Relaxed surfaces of SrGeLi2S4 (I-42m)

Miller indices refer to the conventional cell with roughly a = 6.6 Å, c = 7.8 Å. A slab's termination, or an adsorbate's site, needn't be the most stable one. Unless it was free, the lattice is the bulk crystal's, which may come from another functional.

A (100) slab (4 Ge, 8 Li, 16 S and 4 Sr atoms), relaxed in r2SCAN:
32
Lattice="6.5597 0 0 0 7.8267 0 0 0 27.8086" pbc="T T F"
S 2.198 1.516 7.613
S 4.361 6.311 7.613
Ge 3.28 0 8.763
Sr 3.28 3.913 9.048
Li 0.398 1.494 9.151
Li 6.162 6.333 9.151
S 4.718 1.141 10.117
S 1.841 6.685 10.117
S 1.349 2.676 11.03
S 5.21 5.151 11.03
Li 3.381 1.9 12.196
Li 3.178 5.926 12.196
Sr 0 0 12.34
Ge 0 3.913 12.277
S 5.316 2.611 13.563
S 1.243 5.216 13.563
S 2.036 1.303 14.245
S 4.523 6.524 14.245
Ge 3.28 0 15.531
Sr 3.28 3.913 15.468
Li 0.102 2.013 15.613
Li 6.458 5.814 15.613
S 4.629 1.238 16.778
S 1.93 6.589 16.778
S 1.439 2.772 17.691
S 5.121 5.055 17.691
Li 3.678 2.419 18.657
Li 2.882 5.407 18.657
Sr 0 0 18.761
Ge 0 3.913 19.045
S 5.478 2.398 20.196
S 1.081 5.429 20.196

A (001) slab (3 Ge, 6 Li, 12 S and 3 Sr atoms), relaxed in r2SCAN:
24
Lattice="6.5597 0 0 0 6.5597 0 0 0 27.1401" pbc="T T F"
Li 0 3.28 7.92
S 5.262 1.398 8.348
S 1.297 5.161 8.348
Ge 0 0 9.492
Sr 3.28 3.28 9.861
S 1.279 1.258 10.844
S 5.281 5.302 10.844
Li 3.28 0 11.509
Li 0 3.28 11.534
S 4.573 1.99 12.316
S 1.987 4.569 12.316
Sr 0 0 13.57
Ge 3.28 3.28 13.57
S 1.987 1.99 14.824
S 4.573 4.569 14.824
Li 3.28 0 15.631
Li 0 3.28 15.606
S 5.281 1.258 16.296
S 1.279 5.302 16.296
Sr 3.28 3.28 17.279
Ge 0 0 17.648
S 1.297 1.398 18.792
S 5.262 5.161 18.792
Li 0 3.28 19.221

A (101) slab (6 Ge, 12 Li, 24 S and 6 Sr atoms), relaxed in r2SCAN:
48
Lattice="6.5597 0 0 0 10.2121 0 0 0 30.4823" pbc="T T F"
Sr 6.512 0.131 8.196
S 1.066 2.801 8.222
S 4.679 8.09 8.33
Li 6.418 6.491 9.015
Li 2.875 1.992 9.628
Ge 6.542 3.058 10.125
S 5.266 4.823 10.122
Ge 3.363 8.106 10.119
S 2.051 9.934 10.113
S 1.958 6.42 10.28
S 5.181 1.296 10.433
Li 3.272 4.645 11.416
Li 0.028 9.595 11.556
S 1.433 3.069 11.833
S 4.597 8.227 11.981
Sr 0.052 6.014 12.677
Sr 3.332 0.839 12.823
S 4.614 3.747 13.403
S 1.333 8.841 13.468
Li 0.086 2.4 13.906
Li 3.333 7.475 13.978
S 2.037 5.67 15.046
S 5.347 0.592 15.095
Ge 3.349 3.893 15.206
Ge 0.069 8.996 15.276
S 2.067 2.086 15.388
S 5.317 7.219 15.437
Li 0.053 5.415 16.505
Li 3.366 0.277 16.576
S 4.613 4.049 17.015
S 1.334 9.142 17.08
Sr 0.052 1.839 17.66
Sr 3.331 6.875 17.805
S 1.317 4.662 18.502
S 4.713 9.821 18.649
Li 3.308 3.295 18.926
Li 6.552 8.245 19.066
S 1.901 1.382 20.049
S 5.238 6.47 20.202
S 5.331 2.955 20.37
Ge 0.083 4.783 20.363
S 1.986 8.067 20.361
Ge 3.262 9.832 20.358
Li 6.155 0.685 20.854
Li 3.139 6.399 21.467
S 1.4 4.8 22.152
Sr 3.232 2.547 22.287
S 4.346 10.089 22.26

A (110) slab (3 Ge, 6 Li, 12 S and 3 Sr atoms), relaxed in r2SCAN:
24
Lattice="6.0687 0 0 -1.0217 5.9821 0 0 0 29.3151" pbc="T T F"
Li 3.875 0.602 8.345
S 4.193 4.739 8.253
S 5.332 1.973 9.872
Ge 4.994 5.839 9.972
S 1.152 5.925 9.984
Sr 2.379 3.145 10.13
S 4.237 4.93 11.869
Li 3.028 0.057 12.335
Li 5.389 2.809 12.286
S 1.592 2.014 12.84
S 4.617 2.682 14.658
Ge 2.42 2.978 14.658
S 1.921 5.133 14.658
Sr 5.019 5.891 14.658
S 1.592 2.014 16.475
Li 3.028 0.057 16.98
Li 5.389 2.809 17.029
S 4.237 4.93 17.446
Sr 2.379 3.145 19.185
Ge 4.994 5.839 19.343
S 1.152 5.925 19.332
S 5.332 1.973 19.443
Li 3.875 0.602 20.971
S 4.193 4.739 21.063
